Relaxed structures: R-3m PtCoO2(0001) on Fd-3m Ca2Nb2O7(110)

11 cells of PtCoO2(0001) on 1 of Ca2Nb2O7(110), with [41-50] along [1-10]; the film is strained by +4.1% and −2.4% in the plane and +0.0% along its normal. The learned potential PET-MAD placed the film on the substrate, for up to three pairs of terminations. DFT then relaxed up to 6 Å on each side of the interface, with the rest of the substrate held and the rest of the film rigid, and the same atoms of each slab alone.

The interface (20 Ca, 22 Co, 20 Nb, 114 O and 22 Pt atoms), relaxed in r2SCAN+rVV10:
198
Lattice="7.3645 0 0 0 10.415 0 0 0 44.8" pbc="T T F"
O 1.492 2.868 7.128
O 5.863 2.868 7.136
Nb 7.36 3.786 7.628
Ca 3.673 4.006 7.684
O 1.39 5.416 7.897
O 5.986 5.421 7.897
O 3.684 6.147 9.085
Ca 1.875 1.319 9.337
Ca 5.483 1.318 9.339
O 3.678 2.783 9.406
O 0.001 3.284 9.438
O 0 7.291 9.36
O 3.681 10.117 9.396
Nb 1.745 6.417 9.452
Nb 5.614 6.416 9.454
O 7.363 0.307 9.606
O 2.253 7.931 10.609
O 5.115 7.932 10.611
O 1.471 5.232 10.845
O 5.891 5.231 10.845
Nb 3.682 9.238 10.99
Ca 0.001 9.172 11.147
Nb 0 3.808 11.328
Ca 3.682 3.805 11.37
O 1.462 2.675 11.64
O 5.9 2.676 11.638
O 2.259 0.065 11.665
O 5.102 0.066 11.668
O 0 0.596 13.072
Nb 1.841 1.302 13.072
Nb 5.523 1.302 13.072
O 3.682 2.008 13.072
O 0 4.612 13.072
O 3.682 5.207 13.072
Ca 1.841 6.509 13.072
Ca 5.523 6.509 13.072
O 0 7.811 13.072
O 3.682 8.407 13.072
O 2.262 0 14.492
O 5.102 0 14.492
O 1.42 2.604 14.492
O 5.945 2.604 14.492
Nb 0 3.906 14.914
Ca 3.682 3.906 14.914
Ca 0 9.113 14.914
Nb 3.682 9.113 14.914
O 1.42 5.207 15.335
O 5.945 5.207 15.335
O 2.262 7.811 15.335
O 5.102 7.811 15.335
O 0 0 16.755
Ca 1.841 1.302 16.755
Ca 5.523 1.302 16.755
O 3.682 2.604 16.755
O 0 3.2 16.755
O 3.682 5.803 16.755
Nb 1.841 6.509 16.755
Nb 5.523 6.509 16.755
O 0 7.215 16.755
O 3.682 9.819 16.755
O 1.42 5.207 18.174
O 5.945 5.207 18.174
O 2.262 7.811 18.174
O 5.102 7.811 18.174
Nb 0 3.906 18.596
Ca 3.682 3.906 18.596
Ca 0 9.113 18.596
Nb 3.682 9.113 18.596
O 2.262 0 19.017
O 5.102 0 19.017
O 1.42 2.604 19.017
O 5.945 2.604 19.017
O 0.017 0.623 20.407
Nb 5.57 1.238 20.403
Nb 1.909 1.273 20.413
O 3.694 2.037 20.41
O 7.36 4.692 20.445
O 3.669 5.267 20.366
Ca 1.868 6.612 20.375
Ca 5.484 6.615 20.38
O 3.681 8.46 20.431
O 0.001 7.867 20.468
O 2.247 0.025 21.84
O 5.136 0.024 21.828
O 5.936 2.644 21.842
O 1.417 2.678 21.791
Ca 3.654 3.825 22.052
Nb 0.007 3.819 22.198
Ca 0.027 9.173 22.374
Nb 3.673 9.267 22.503
O 5.806 5.278 22.605
O 1.513 5.266 22.709
O 5.1 7.897 22.847
O 2.273 7.939 22.936
O 0.037 0.311 23.895
O 3.586 2.58 23.859
Ca 5.489 1.292 24.025
Nb 5.568 6.457 23.974
O 7.249 3.649 24.08
Nb 1.752 6.479 24.077
O 7.343 7.264 24.071
O 3.781 10.036 24.12
O 3.698 6.02 24.336
Ca 1.938 1.069 24.505
Ca 3.578 3.878 25.498
O 6.014 5.574 25.752
O 1.415 5.658 25.79
O 5.707 2.675 25.933
O 1.484 2.939 25.991
Nb 7.169 3.9 26.015
Pt 2.38 9.159 27.184
Pt 6.24 5.595 27.847
Pt 1.553 6.06 27.801
Pt 0.419 0.468 27.907
Pt 3.084 1.11 27.918
Pt 5.699 2.465 27.937
Pt 4.008 7.319 27.867
Pt 7.351 8.298 27.879
Pt 5.069 9.841 27.908
Pt 1.322 3.182 27.987
Pt 3.797 4.641 28.036
O 6.376 5.32 29.847
O 1.678 6.229 29.844
O 0.356 0.545 29.939
O 5.71 2.422 29.924
O 1.061 3.368 29.938
O 4.351 7.168 29.915
O 7.054 8.127 29.902
O 5.051 9.99 29.919
O 3.056 1.496 29.956
O 3.702 4.3 30.038
O 2.366 9.067 29.958
Co 1.952 0.211 30.893
Co 4.633 1.175 30.888
Co 7.31 2.126 30.889
Co 2.625 3.066 30.929
Co 5.303 4.022 30.892
Co 0.61 4.988 30.85
Co 3.273 5.919 30.889
Co 5.961 6.873 30.857
Co 1.283 7.827 30.862
Co 3.932 8.748 30.883
Co 6.633 9.697 30.877
O 6.22 0.87 31.844
O 6.902 3.73 31.831
O 2.173 4.675 31.849
O 4.874 5.616 31.84
O 0.181 6.552 31.823
O 2.851 7.504 31.84
O 5.549 8.441 31.836
O 0.853 9.387 31.845
O 3.54 10.335 31.849
O 1.522 1.812 31.852
O 4.228 2.758 31.861
Pt 6.211 0.872 33.844
Pt 1.525 1.818 33.844
Pt 4.203 2.765 33.844
Pt 6.881 3.712 33.844
Pt 2.194 4.659 33.844
Pt 4.872 5.606 33.844
Pt 0.186 6.552 33.844
Pt 2.864 7.499 33.844
Pt 5.542 8.446 33.844
Pt 0.855 9.393 33.844
Pt 3.533 10.34 33.844
O 6.213 0.868 35.814
O 1.526 1.815 35.814
O 4.204 2.762 35.814
O 6.882 3.709 35.814
O 2.196 4.656 35.814
O 4.874 5.602 35.814
O 0.187 6.549 35.814
O 2.865 7.496 35.814
O 5.543 8.443 35.814
O 0.857 9.39 35.814
O 3.535 10.336 35.814
Co 0.437 0.563 36.805
Co 3.115 1.509 36.805
Co 5.793 2.456 36.805
Co 1.107 3.403 36.805
Co 3.785 4.35 36.805
Co 6.463 5.297 36.805
Co 1.776 6.244 36.805
Co 4.454 7.19 36.805
Co 7.132 8.137 36.805
Co 2.446 9.084 36.805
Co 5.124 10.031 36.805
O 2.016 0.25 37.67
O 4.694 1.197 37.67
O 0.007 2.144 37.67
O 2.685 3.091 37.67
O 5.363 4.037 37.67
O 0.677 4.984 37.67
O 3.355 5.931 37.67
O 6.033 6.878 37.67
O 1.346 7.825 37.67
O 4.024 8.771 37.67
O 6.702 9.718 37.67

The strained slab of R-3m PtCoO2(0001) alone (22 Co, 44 O and 22 Pt atoms), relaxed in r2SCAN+rVV10:
88
Lattice="7.3645 0 0 0 10.415 0 0 0 23.04" pbc="T T F"
Pt 0.392 0.639 6.663
Pt 3.069 1.585 6.663
Pt 5.747 2.532 6.663
Pt 1.061 3.479 6.663
Pt 3.739 4.426 6.663
Pt 6.417 5.372 6.663
Pt 1.73 6.319 6.663
Pt 4.409 7.267 6.663
Pt 7.087 8.213 6.663
Pt 2.4 9.16 6.663
Pt 5.078 10.107 6.663
O 0.366 0.622 8.675
O 3.044 1.569 8.675
O 5.722 2.516 8.675
O 1.035 3.463 8.675
O 3.714 4.41 8.675
O 6.391 5.356 8.675
O 1.705 6.303 8.675
O 4.383 7.25 8.675
O 7.061 8.197 8.675
O 2.374 9.144 8.675
O 5.052 10.09 8.675
Co 1.955 0.315 9.633
Co 4.633 1.261 9.633
Co 7.311 2.208 9.633
Co 2.624 3.155 9.633
Co 5.302 4.102 9.633
Co 0.616 5.049 9.633
Co 3.294 5.995 9.633
Co 5.972 6.942 9.633
Co 1.285 7.889 9.633
Co 3.963 8.836 9.633
Co 6.641 9.783 9.633
O 3.543 0.006 10.596
O 6.221 0.953 10.596
O 1.535 1.9 10.596
O 4.213 2.847 10.596
O 6.891 3.794 10.596
O 2.204 4.74 10.596
O 4.882 5.687 10.596
O 0.196 6.634 10.596
O 2.874 7.581 10.596
O 5.552 8.528 10.596
O 0.865 9.474 10.596
Pt 3.541 0.004 12.597
Pt 6.219 0.95 12.597
Pt 1.532 1.897 12.597
Pt 4.21 2.844 12.597
Pt 6.888 3.791 12.597
Pt 2.202 4.738 12.597
Pt 4.88 5.685 12.597
Pt 0.193 6.631 12.597
Pt 2.871 7.578 12.597
Pt 5.549 8.525 12.597
Pt 0.863 9.472 12.597
O 3.542 0 14.567
O 6.22 0.947 14.567
O 1.534 1.894 14.567
O 4.212 2.841 14.567
O 6.89 3.788 14.567
O 2.203 4.735 14.567
O 4.881 5.681 14.567
O 0.195 6.628 14.567
O 2.873 7.575 14.567
O 5.551 8.522 14.567
O 0.864 9.469 14.567
Co 0.445 0.642 15.558
Co 3.123 1.588 15.558
Co 5.801 2.535 15.558
Co 1.115 3.482 15.558
Co 3.792 4.429 15.558
Co 6.471 5.376 15.558
Co 1.784 6.322 15.558
Co 4.462 7.269 15.558
Co 7.14 8.216 15.558
Co 2.454 9.163 15.558
Co 5.131 10.11 15.558
O 2.023 0.329 16.423
O 4.701 1.276 16.423
O 0.015 2.223 16.423
O 2.693 3.169 16.423
O 5.371 4.116 16.423
O 0.684 5.063 16.423
O 3.362 6.01 16.423
O 6.04 6.957 16.423
O 1.354 7.904 16.423
O 4.032 8.85 16.423
O 6.71 9.797 16.423

The interface (20 Ca, 22 Co, 20 Nb, 114 O and 22 Pt atoms), relaxed in r2SCAN+rVV10:
198
Lattice="7.3645 0 0 0 10.415 0 0 0 44.8" pbc="T T F"
O 1.492 2.868 6.947
O 5.863 2.868 6.954
Nb 7.36 3.786 7.447
Ca 3.673 4.006 7.502
O 1.39 5.416 7.716
O 5.986 5.421 7.715
O 3.684 6.147 8.904
Ca 1.875 1.319 9.155
Ca 5.483 1.318 9.158
O 3.678 2.783 9.225
O 0 7.291 9.179
O 3.681 10.117 9.215
O 0.001 3.284 9.256
Nb 1.745 6.417 9.27
Nb 5.614 6.416 9.272
O 7.363 0.307 9.425
O 2.253 7.931 10.427
O 5.115 7.932 10.43
O 1.471 5.232 10.664
O 5.891 5.231 10.664
Nb 3.682 9.238 10.808
Ca 0.001 9.172 10.966
Nb 0 3.808 11.146
Ca 3.682 3.805 11.189
O 2.259 0.065 11.483
O 5.102 0.066 11.486
O 1.462 2.675 11.459
O 5.9 2.676 11.457
O 0 0.596 12.891
Nb 1.841 1.302 12.891
Nb 5.523 1.302 12.891
O 3.682 2.008 12.891
O 0 4.612 12.891
O 3.682 5.207 12.891
Ca 1.841 6.509 12.891
Ca 5.523 6.509 12.891
O 0 7.811 12.891
O 3.682 8.407 12.891
O 2.262 0 14.311
O 5.102 0 14.311
O 1.42 2.604 14.311
O 5.945 2.604 14.311
Nb 0 3.906 14.732
Ca 3.682 3.906 14.732
Ca 0 9.113 14.732
Nb 3.682 9.113 14.732
O 1.42 5.207 15.153
O 5.945 5.207 15.153
O 2.262 7.811 15.153
O 5.102 7.811 15.153
O 0 0 16.573
Ca 1.841 1.302 16.573
Ca 5.523 1.302 16.573
O 3.682 2.604 16.573
O 0 3.2 16.573
O 3.682 5.803 16.573
Nb 1.841 6.509 16.573
Nb 5.523 6.509 16.573
O 0 7.215 16.573
O 3.682 9.819 16.573
O 1.42 5.207 17.993
O 5.945 5.207 17.993
O 2.262 7.811 17.993
O 5.102 7.811 17.993
Nb 0 3.906 18.414
Ca 3.682 3.906 18.414
Ca 0 9.113 18.414
Nb 3.682 9.113 18.414
O 2.262 0 18.836
O 5.102 0 18.836
O 1.42 2.604 18.836
O 5.945 2.604 18.836
O 0.015 0.614 20.232
Nb 5.569 1.219 20.247
Nb 1.928 1.262 20.247
O 3.692 2.062 20.221
O 7.362 4.698 20.242
O 3.681 5.272 20.199
O 3.682 8.461 20.239
Ca 1.891 6.632 20.252
Ca 5.474 6.63 20.252
O 7.363 7.868 20.279
O 1.449 2.653 21.648
O 5.908 2.654 21.645
O 2.262 0.05 21.661
O 5.085 0.053 21.651
Ca 3.69 3.853 21.903
Nb 7.358 3.81 22.009
Ca 0.007 9.095 22.196
Nb 3.684 9.183 22.399
O 1.541 5.243 22.456
O 5.82 5.253 22.454
O 2.221 7.927 22.642
O 5.15 7.944 22.65
O 7.351 0.318 23.659
O 7.341 3.402 23.821
Ca 1.9 1.387 23.9
Ca 5.456 1.405 23.934
O 3.678 2.847 23.874
Nb 1.757 6.374 23.897
Nb 5.604 6.378 23.906
O 3.68 10.128 23.939
O 0.006 7.252 23.973
O 3.678 6.299 24.303
O 1.387 5.248 25.329
O 5.985 5.288 25.336
O 1.452 2.586 25.821
Nb 0.018 3.676 25.82
Ca 3.669 3.928 25.835
O 5.845 2.675 25.869
O 0.885 0.858 28.03
O 2.939 2.786 28.009
O 0.194 3.753 27.955
O 4.878 4.651 28.008
O 2.248 5.597 28.016
O 6.906 6.559 28.024
O 4.232 7.496 28.027
O 1.556 8.445 28.023
O 6.241 9.393 28.027
O 3.569 10.339 28.016
O 5.575 1.804 28.112
Co 5.139 0.221 28.921
Co 2.473 1.178 28.908
Co 7.167 2.111 28.932
Co 1.814 4.029 28.93
Co 6.467 4.994 28.926
Co 3.801 5.928 28.93
Co 1.127 6.865 28.905
Co 5.815 7.809 28.911
Co 3.137 8.757 28.907
Co 0.459 9.7 28.908
Co 4.488 3.073 28.962
O 6.745 0.542 29.908
O 4.049 1.478 29.918
O 1.387 2.44 29.899
O 6.091 3.394 29.916
O 3.384 4.329 29.914
O 0.705 5.275 29.895
O 5.398 6.222 29.907
O 2.715 7.173 29.903
O 0.044 8.111 29.901
O 4.727 9.059 29.909
O 2.052 10.014 29.896
Pt 6.728 0.549 31.886
Pt 4.047 1.487 31.889
Pt 1.373 2.437 31.882
Pt 6.061 3.387 31.888
Pt 3.371 4.333 31.889
Pt 0.698 5.282 31.879
Pt 5.388 6.224 31.885
Pt 2.708 7.174 31.883
Pt 0.033 8.116 31.882
Pt 4.717 9.065 31.886
Pt 2.037 10.015 31.88
O 6.719 0.547 33.886
O 4.04 1.494 33.886
O 1.363 2.441 33.886
O 6.049 3.387 33.886
O 3.371 4.334 33.886
O 0.693 5.281 33.886
O 5.38 6.228 33.886
O 2.701 7.175 33.886
O 0.024 8.121 33.886
O 4.71 9.068 33.886
O 2.032 10.015 33.886
Co 0.945 0.854 34.839
Co 5.631 1.8 34.839
Co 2.953 2.747 34.839
Co 0.275 3.694 34.839
Co 4.962 4.641 34.839
Co 2.284 5.588 34.839
Co 6.97 6.535 34.839
Co 4.292 7.481 34.839
Co 1.614 8.428 34.839
Co 6.301 9.375 34.839
Co 3.623 10.322 34.839
O 5.21 0.216 35.77
O 2.532 1.163 35.77
O 7.219 2.11 35.77
O 4.541 3.056 35.77
O 1.863 4.003 35.77
O 6.549 4.95 35.77
O 3.871 5.897 35.77
O 1.193 6.844 35.77
O 5.88 7.79 35.77
O 3.202 8.737 35.77
O 0.524 9.684 35.77
Pt 5.197 0.237 37.856
Pt 2.519 1.184 37.856
Pt 7.205 2.131 37.856
Pt 4.527 3.078 37.856
Pt 1.849 4.024 37.856
Pt 6.536 4.971 37.856
Pt 3.858 5.918 37.856
Pt 1.18 6.865 37.856
Pt 5.866 7.812 37.856
Pt 3.188 8.758 37.856
Pt 0.51 9.705 37.856

The strained slab of R-3m PtCoO2(0001) alone (22 Co, 44 O and 22 Pt atoms), relaxed in r2SCAN+rVV10:
88
Lattice="7.3645 0 0 0 10.415 0 0 0 23.04" pbc="T T F"
O 0.888 0.855 6.604
O 5.574 1.802 6.604
O 2.896 2.749 6.604
O 0.218 3.695 6.604
O 4.905 4.642 6.604
O 2.227 5.589 6.604
O 6.913 6.536 6.604
O 4.235 7.483 6.604
O 1.557 8.43 6.603
O 6.244 9.376 6.604
O 3.566 10.323 6.604
Co 5.145 0.219 7.479
Co 2.467 1.166 7.479
Co 7.154 2.113 7.479
Co 4.476 3.06 7.479
Co 1.798 4.007 7.479
Co 6.484 4.954 7.479
Co 3.806 5.901 7.479
Co 1.128 6.847 7.479
Co 5.815 7.794 7.479
Co 3.137 8.741 7.479
Co 0.459 9.688 7.479
O 6.738 0.525 8.473
O 4.06 1.472 8.473
O 1.382 2.419 8.473
O 6.068 3.366 8.473
O 3.39 4.313 8.473
O 0.712 5.26 8.473
O 5.399 6.206 8.473
O 2.721 7.153 8.473
O 0.042 8.1 8.473
O 4.729 9.047 8.473
O 2.051 9.994 8.473
Pt 6.73 0.529 10.451
Pt 4.052 1.476 10.451
Pt 1.374 2.423 10.451
Pt 6.061 3.37 10.451
Pt 3.383 4.316 10.451
Pt 0.705 5.263 10.451
Pt 5.391 6.21 10.451
Pt 2.713 7.157 10.451
Pt 0.035 8.104 10.451
Pt 4.722 9.051 10.451
Pt 2.044 9.997 10.451
O 6.726 0.532 12.452
O 4.048 1.479 12.452
O 1.37 2.425 12.452
O 6.057 3.372 12.452
O 3.379 4.319 12.452
O 0.701 5.266 12.452
O 5.387 6.213 12.452
O 2.709 7.16 12.452
O 0.031 8.106 12.452
O 4.718 9.053 12.452
O 2.04 10 12.452
Co 0.952 0.839 13.405
Co 5.639 1.785 13.405
Co 2.961 2.732 13.405
Co 0.283 3.679 13.405
Co 4.969 4.626 13.405
Co 2.291 5.573 13.405
Co 6.978 6.52 13.405
Co 4.3 7.466 13.405
Co 1.622 8.413 13.405
Co 6.308 9.36 13.405
Co 3.63 10.307 13.405
O 5.218 0.201 14.336
O 2.54 1.148 14.336
O 7.226 2.094 14.336
O 4.548 3.041 14.336
O 1.87 3.988 14.336
O 6.557 4.935 14.336
O 3.879 5.882 14.336
O 1.201 6.829 14.336
O 5.887 7.775 14.336
O 3.209 8.722 14.336
O 0.531 9.669 14.336
Pt 5.205 0.222 16.422
Pt 2.527 1.169 16.422
Pt 7.213 2.116 16.422
Pt 4.535 3.062 16.422
Pt 1.857 4.009 16.422
Pt 6.543 4.956 16.422
Pt 3.865 5.903 16.422
Pt 1.188 6.85 16.422
Pt 5.874 7.797 16.422
Pt 3.196 8.743 16.422
Pt 0.518 9.69 16.422
